Relaxed structures: Pd(111) on La2SiO5(100) (X1 oxyorthosilicate structure)

The metal film is strained to fit the substrate, and the learned potential PET-MAD placed it. DFT then relaxed the substrate's upper half and the film's two nearest planes, with the rest of the film rigid.

The substrate's slab alone (16 La, 40 O and 8 Si atoms), relaxed in r2SCAN+rVV10:
64
Lattice="0 7.0313 0 -14.9259 0 0 0 0 27.2152" pbc="T T F"
O -14.473 2.082 5.517
O -7.01 2.082 5.517
O -9.521 3.376 5.5
O -2.059 3.376 5.5
O -11.643 5.598 5.518
O -4.18 5.598 5.518
O -9.131 6.892 5.501
O -1.668 6.892 5.501
La -11.868 3.272 5.561
La -4.406 3.272 5.561
La -14.246 6.788 5.561
La -6.784 6.788 5.561
Si -8.054 3.193 6.141
Si -0.591 3.193 6.141
Si -10.6 6.709 6.142
Si -3.137 6.709 6.142
O -11.616 1.001 6.192
O -4.153 1.001 6.192
O -14.501 4.517 6.192
O -7.038 4.517 6.192
O -8.333 2.943 7.774
O -0.87 2.943 7.774
O -12.096 3.306 7.822
O -4.633 3.306 7.822
O -10.321 6.459 7.774
O -2.858 6.459 7.774
O -14.023 6.822 7.823
O -6.56 6.822 7.823
La -12.117 0.99 8.697
La -4.654 0.99 8.697
La -14.003 4.506 8.697
La -6.54 4.506 8.697
La -8.4 0.771 8.993
La -0.937 0.771 8.993
La -10.256 4.287 8.993
La -2.793 4.287 8.993
O -10.302 1.939 9.839
O -2.839 1.939 9.839
O -8.354 5.455 9.84
O -0.891 5.455 9.84
O -14.055 2.285 9.889
O -6.591 2.285 9.889
O -12.064 5.801 9.889
O -4.602 5.801 9.889
O -7.891 0.739 11.488
O -0.429 0.739 11.488
Si -14.332 2.057 11.528
Si -6.869 2.057 11.528
O -10.765 4.254 11.488
O -3.302 4.254 11.488
Si -11.788 5.573 11.527
Si -4.325 5.573 11.527
La -10.529 1.978 12.107
La -3.066 1.978 12.107
O -7.908 3.179 12.134
O -0.445 3.179 12.134
La -8.128 5.493 12.108
La -0.665 5.493 12.108
O -10.749 6.694 12.134
O -3.286 6.694 12.134
O -12.87 1.883 12.179
O -5.407 1.883 12.179
O -13.25 5.398 12.178
O -5.787 5.398 12.178

The strained film alone (68 Pd atoms), relaxed in r2SCAN+rVV10:
68
Lattice="0 7.0313 0 -14.9259 0 0 0 0 27.2152" pbc="T T F"
Pd -10.879 0.182 14.213
Pd -13.513 0.596 14.213
Pd -1.221 1.009 14.213
Pd -3.855 1.423 14.213
Pd -6.489 1.837 14.213
Pd -9.123 2.25 14.213
Pd -11.757 2.664 14.213
Pd -14.391 3.077 14.213
Pd -2.099 3.491 14.213
Pd -4.733 3.905 14.213
Pd -7.367 4.318 14.213
Pd -10.001 4.732 14.213
Pd -12.635 5.146 14.213
Pd -0.343 5.559 14.213
Pd -2.977 5.973 14.213
Pd -5.611 6.386 14.213
Pd -8.245 6.8 14.213
Pd -14.917 0.028 16.526
Pd -2.625 0.442 16.526
Pd -5.259 0.855 16.526
Pd -7.893 1.269 16.526
Pd -10.527 1.682 16.526
Pd -13.161 2.096 16.526
Pd -0.869 2.51 16.526
Pd -3.503 2.923 16.526
Pd -6.137 3.337 16.526
Pd -8.771 3.751 16.526
Pd -11.405 4.164 16.526
Pd -14.039 4.578 16.526
Pd -1.747 4.991 16.526
Pd -4.381 5.405 16.526
Pd -7.015 5.819 16.526
Pd -9.649 6.232 16.526
Pd -12.283 6.646 16.526
Pd -6.683 0.291 18.834
Pd -9.317 0.705 18.834
Pd -11.951 1.118 18.834
Pd -14.585 1.532 18.834
Pd -2.293 1.945 18.834
Pd -4.927 2.359 18.834
Pd -7.561 2.773 18.834
Pd -10.195 3.186 18.834
Pd -12.829 3.6 18.834
Pd -0.537 4.013 18.834
Pd -3.171 4.427 18.834
Pd -5.805 4.841 18.834
Pd -8.439 5.254 18.834
Pd -11.073 5.668 18.834
Pd -13.707 6.082 18.834
Pd -1.415 6.495 18.834
Pd -4.049 6.909 18.834
Pd -10.78 0.153 21.081
Pd -13.414 0.567 21.081
Pd -1.122 0.98 21.081
Pd -3.756 1.394 21.081
Pd -6.39 1.808 21.081
Pd -9.024 2.221 21.081
Pd -11.658 2.635 21.081
Pd -14.292 3.048 21.081
Pd -2 3.462 21.081
Pd -4.634 3.876 21.081
Pd -7.268 4.289 21.081
Pd -9.902 4.703 21.081
Pd -12.536 5.116 21.081
Pd -0.244 5.53 21.081
Pd -2.878 5.944 21.081
Pd -5.512 6.357 21.081
Pd -8.146 6.771 21.081
